Relaxed surfaces of NaTl3Ag2Mg2Hg2S10 (C222)

Miller indices refer to the conventional cell with roughly a = 29.0 Å, b = 5.9 Å, c = 6.0 Å. A slab's termination, or an adsorbate's site, needn't be the most stable one. Unless it was free, the lattice is the bulk crystal's, which may come from another functional.

A (201) slab (4 Ag, 4 Hg, 4 Mg, 2 Na, 20 S and 6 Tl atoms), relaxed in r2SCAN with the first 15 atoms held:
40
Lattice="5.8592 0 0 -2.9296 15.7106 0 0 0 26.955" pbc="T T F"
S 1.539 7.718 11.467
Tl 0 2.955 11.845
S -1.465 14.092 11.987
Ag 2.93 9.676 12.313
S 4.32 4.82 12.662
Hg 2.93 0.281 12.948
S 1.406 11.541 13.118
Na 0 6.852 13.478
S 1.406 2.162 13.837
Hg 2.93 13.423 14.007
S -1.539 8.884 14.293
Ag 2.93 4.027 14.642
S 1.465 15.322 14.968
Tl 0 10.749 15.11
S 1.539 5.986 15.488
S -1.892 15.698 8.134
Na 5.021 3.961 8.423
Hg -0.143 14.227 8.613
S 4.244 6.539 8.737
Ag 2.439 1.454 9.546
S 1.544 12.871 9.472
S 1.446 3.743 9.808
Tl -0.456 8.352 10.055
Mg 2.873 14.804 10.181
S -1.541 10.508 10.288
Tl 2.866 5.682 10.726
S 4.435 1.024 10.917
Mg -0.017 12.172 11.272
Mg 0.004 1.496 15.733
S -1.455 12.694 15.954
Tl 2.857 8.098 16.357
S 4.352 3.186 16.566
Mg -0.044 14.543 16.797
Tl -0.515 5.395 16.887
S 1.286 9.91 17.127
Ag 2.433 12.093 17.377
S 1.588 0.8 17.461
S 4.401 7.255 18.153
Hg 2.829 15.137 18.318
S 1.101 13.661 18.776

A (011) slab (10 Ag, 10 Hg, 10 Mg, 5 Na, 50 S and 15 Tl atoms), relaxed in r2SCAN:
100
Lattice="8.3793 0 0 0 29.0476 0 0 0 23.3584" pbc="T T F"
S 4.185 1.786 6.929
S 4.299 13.009 7.061
S 4.488 18.94 7.051
Na 6.315 14.74 7.32
S 0.118 24.491 7.35
S 0.027 7.406 7.352
S 0.054 13.004 7.493
S 0.179 18.972 7.519
S 8.373 1.57 7.618
S 4.366 7.297 7.581
S 4.237 24.525 7.595
Tl 2.28 14.033 7.843
Ag 6.162 2.727 7.929
Tl 2.221 2.75 7.943
Mg 6.419 19.994 7.937
Hg 2.201 8.381 8.022
Mg 6.379 8.508 7.985
Hg 2.534 19.987 7.993
Ag 6.399 25.554 8.048
Tl 2.122 25.702 8.151
Na 4.41 0.155 9.116
Ag 4.286 11.923 9.301
S 2.382 16.112 9.329
Ag 4.429 17.754 9.276
Hg 0.03 6.053 9.487
Tl 0.213 17.43 9.546
Hg 0.017 23.158 9.511
S 6.314 4.572 9.63
Mg 4.274 5.953 9.608
S 6.284 10.274 9.599
S 6.405 16.148 9.625
S 6.288 21.716 9.604
Mg 4.306 23.173 9.619
S 6.454 27.524 9.59
Tl 0.045 0.086 9.696
S 2.198 4.606 9.656
S 2.228 10.323 9.691
Tl 0.035 11.657 9.656
S 2.253 21.802 9.718
S 2.204 27.698 9.668
S 4.33 1.561 11.555
S 4.218 7.4 11.624
S 4.36 13.116 11.589
S 4.2 18.864 11.63
Ag 2.234 3.023 11.679
Tl 6.423 3.046 11.679
S 0.249 7.4 11.734
Hg 6.423 8.718 11.679
Mg 2.234 8.892 11.679
Tl 6.423 14.603 11.679
Na 2.234 14.794 11.679
S 0.268 18.864 11.729
Hg 6.423 20.119 11.679
Mg 2.234 20.355 11.679
S 0.149 24.588 11.707
S 4.318 24.588 11.651
Ag 2.234 26.083 11.679
Tl 6.423 26.057 11.679
S 0.138 1.561 11.803
S 0.107 13.116 11.769
S 2.215 21.802 13.641
Tl 4.423 0.086 13.663
S 2.27 4.606 13.703
S 6.533 4.572 13.728
Mg 0.193 5.953 13.75
S 2.239 10.323 13.667
Tl 4.433 11.657 13.702
S 6.442 16.148 13.733
Mg 0.161 23.173 13.739
S 2.264 27.698 13.69
S 6.563 10.274 13.759
Tl 4.254 17.43 13.812
S 6.559 21.716 13.754
Hg 4.451 23.158 13.847
S 6.393 27.524 13.768
Hg 4.437 6.053 13.871
S 2.085 16.112 14.029
Ag 0.181 11.923 14.057
Ag 0.039 17.754 14.083
Na 0.058 0.155 14.243
Tl 2.345 25.702 15.207
Hg 2.266 8.381 15.337
Ag 6.448 25.554 15.31
Ag 6.685 2.727 15.429
Tl 2.246 2.75 15.415
Mg 6.468 8.508 15.373
Hg 1.934 19.987 15.366
Mg 6.428 19.994 15.422
Tl 2.187 14.033 15.515
S 4.474 1.57 15.74
S 0.102 7.297 15.777
S 4.289 18.972 15.839
S 0.23 24.525 15.763
S 4.413 13.004 15.865
S 4.44 7.406 16.007
Na 6.532 14.74 16.038
S 4.35 24.491 16.008
S 0.169 13.009 16.297
S 8.359 18.94 16.308
S 0.282 1.786 16.43

A (501) slab (10 Ag, 10 Hg, 10 Mg, 5 Na, 50 S and 15 Tl atoms), relaxed in r2SCAN with the first 20 atoms held:
100
Lattice="5.8592 0 0 0 41.7232 0 0 0 23.3839" pbc="T T F"
S 1.39 4.977 11.631
Tl 2.93 7.013 11.638
S 1.523 9.157 11.638
S 1.465 13.137 11.612
S 1.539 25.795 11.588
Ag 2.93 27.928 11.584
S 1.406 29.959 11.58
Hg 2.93 32.039 11.647
Na 2.93 2.789 11.692
Mg 2.93 11.167 11.657
Hg 2.93 15.262 11.737
Tl 2.93 23.65 11.692
Mg 2.93 36.134 11.727
S 1.523 38.144 11.746
Tl 2.93 40.287 11.746
S 1.39 0.601 11.753
S 1.406 17.342 11.804
Ag 2.93 19.373 11.8
S 1.539 21.506 11.796
S 1.465 34.164 11.772
S 1.618 21.457 7.064
S 1.58 4.922 7.207
S 1.232 38.054 7.211
S 1.456 8.867 7.384
S 1.357 25.739 7.352
Na 2.9 40.125 7.4
S 1.391 0.726 7.482
S 1.234 13.152 7.464
S 1.434 17.286 7.521
S 1.409 33.942 7.492
S 1.418 29.978 7.553
Ag 2.465 23.574 7.84
Tl 2.582 2.841 8.024
Mg 2.652 6.928 7.995
Hg 2.403 11.125 7.983
Tl 2.641 19.478 7.97
Mg 2.617 31.931 8.039
Tl 2.465 36.15 8.035
Ag 2.493 15.126 8.116
Hg 2.529 27.779 8.052
Ag 0.203 4.922 9.328
Hg 0.001 9.154 9.41
Na 0.144 21.58 9.391
S 4.577 2.806 9.542
Mg 0.028 13.158 9.548
S 4.322 23.668 9.544
Tl 0.021 25.673 9.5
Mg 0.029 29.894 9.526
Ag 0.281 38.163 9.529
Tl 5.83 0.512 9.606
S 4.442 6.896 9.573
Tl 0.016 17.233 9.625
S 4.523 27.885 9.592
S 4.447 31.916 9.564
S 4.433 40.157 9.645
S 4.384 11.166 9.688
S 4.437 15.125 9.67
S 4.446 19.35 9.729
Hg 5.849 34.039 9.665
S 4.353 36.172 9.706
S 4.433 7.144 13.739
S 4.353 11.129 13.678
Hg 5.849 13.261 13.718
S 4.446 27.951 13.655
S 4.437 32.176 13.714
S 4.384 36.135 13.696
S 4.577 2.771 13.842
Tl 5.83 5.066 13.778
S 4.447 15.385 13.82
S 4.523 19.416 13.792
S 4.322 23.632 13.84
Tl 0.016 30.068 13.758
Mg 0.028 34.143 13.836
S 4.442 40.405 13.811
Ag 0.281 9.138 13.855
Mg 0.029 17.406 13.858
Tl 0.021 21.628 13.884
Na 0.144 25.721 13.993
Hg 0.001 38.147 13.974
Ag 0.203 0.655 14.056
Tl 2.465 11.15 15.349
Mg 2.617 15.37 15.345
Hg 2.529 19.521 15.332
Ag 2.493 32.175 15.268
Tl 2.582 2.736 15.36
Tl 2.641 27.823 15.414
Hg 2.403 36.176 15.401
Mg 2.652 40.372 15.389
Ag 2.465 23.726 15.544
S 1.418 17.323 15.831
S 1.391 4.851 15.902
S 1.409 13.359 15.892
S 1.434 30.015 15.863
S 1.234 34.149 15.92
Na 2.9 7.176 15.984
S 1.357 21.562 16.032
S 1.456 38.434 16
S 1.58 0.656 16.177
S 1.232 9.247 16.173
S 1.618 25.844 16.32
